Relaxed crystal structures

Gd7Ti8O26 (P1), relaxed in r2SCAN+U:
{"group": "P1", "cell": {"a": 7.191, "b": 7.257, "c": 10.25, "alpha": 89.46, "beta": 88.88, "gamma": 89.79}, "sites": [["Gd", "1a", 0, 0, 0], ["Gd", "1a", -0.01, 0.5085, 0.0003], ["Gd", "1a", 0.2204, 0.7599, 0.2679], ["Gd", "1a", 0.2523, 0.2314, 0.7361], ["Gd", "1a", 0.502, 0.5254, 0.5028], ["Gd", "1a", 0.5337, 0.0123, 0.4724], ["Gd", "1a", 0.762, 0.2563, 0.7324], ["Ti", "1a", 0.0127, 0.0138, 0.4963], ["Ti", "1a", 0.0336, 0.5167, 0.519], ["Ti", "1a", 0.2585, 0.7704, 0.756], ["Ti", "1a", 0.2606, 0.2604, 0.2432], ["Ti", "1a", 0.4993, 0.0238, 0.9956], ["Ti", "1a", 0.5064, 0.4722, 0.982], ["Ti", "1a", 0.7493, 0.7701, 0.7474], ["Ti", "1a", 0.751, 0.229, 0.2215], ["O", "1a", 0.0024, 0.2583, 0.8686], ["O", "1a", 0.0036, 0.7472, 0.8107], ["O", "1a", 0.0081, 0.2537, 0.1614], ["O", "1a", 0.0166, 0.7525, 0.1141], ["O", "1a", 0.0171, 0.7595, 0.4421], ["O", "1a", 0.0169, 0.2606, 0.5824], ["O", "1a", 0.1809, 0.4519, 0.3701], ["O", "1a", 0.2121, 0.0611, 0.3723], ["O", "1a", 0.2097, 0.9608, 0.6237], ["O", "1a", 0.2241, 0.5492, 0.629], ["O", "1a", 0.2888, 0.966, 0.8728], ["O", "1a", 0.3082, 0.0395, 0.1279], ["O", "1a", 0.3173, 0.4584, 0.1225], ["O", "1a", 0.3157, 0.5828, 0.8847], ["O", "1a", 0.4899, 0.7541, 0.3687], ["O", "1a", 0.4988, 0.2551, 0.8935], ["O", "1a", 0.5073, 0.2522, 0.6104], ["O", "1a", 0.5087, 0.7586, 0.6693], ["O", "1a", 0.5129, 0.2699, 0.3184], ["O", "1a", 0.7107, 0.9563, 0.8696], ["O", "1a", 0.7061, 0.0389, 0.118], ["O", "1a", 0.7012, 0.4356, 0.1082], ["O", "1a", 0.7041, 0.5587, 0.868], ["O", "1a", 0.7939, 0.542, 0.601], ["O", "1a", 0.8024, 0.9643, 0.6182], ["O", "1a", 0.8225, 0.1113, 0.3809]]}

Fe4Ti2O9 (P-1), relaxed in r2SCAN+U:
{"group": "P-1", "cell": {"a": 5.49, "b": 7.57, "c": 8.793, "alpha": 113.12, "beta": 105.65, "gamma": 96.36}, "sites": [["Fe", "2i", 0.71, 0.6347, 0.9952], ["Fe", "2i", 0.2939, 0.8462, 0.0027], ["Fe", "2i", 0.9548, 0.5308, 0.3373], ["Fe", "2i", 0.3735, 0.8115, 0.3305], ["Ti", "2i", 0.9507, 0.014, 0.3269], ["Ti", "2i", 0.3704, 0.3144, 0.3329], ["O", "2i", 0.7051, 0.9665, 0.1099], ["O", "2i", 0.7351, 0.9672, 0.7702], ["O", "2i", 0.7457, 0.9824, 0.4565], ["O", "2i", 0.9374, 0.6785, 0.8673], ["O", "2i", 0.9326, 0.7066, 0.5725], ["O", "2i", 0.9677, 0.7303, 0.2269], ["O", "2i", 0.3815, 0.6141, 0.4467], ["O", "2i", 0.3994, 0.6468, 0.0899], ["O", "2i", 0.4226, 0.6556, 0.7976]]}
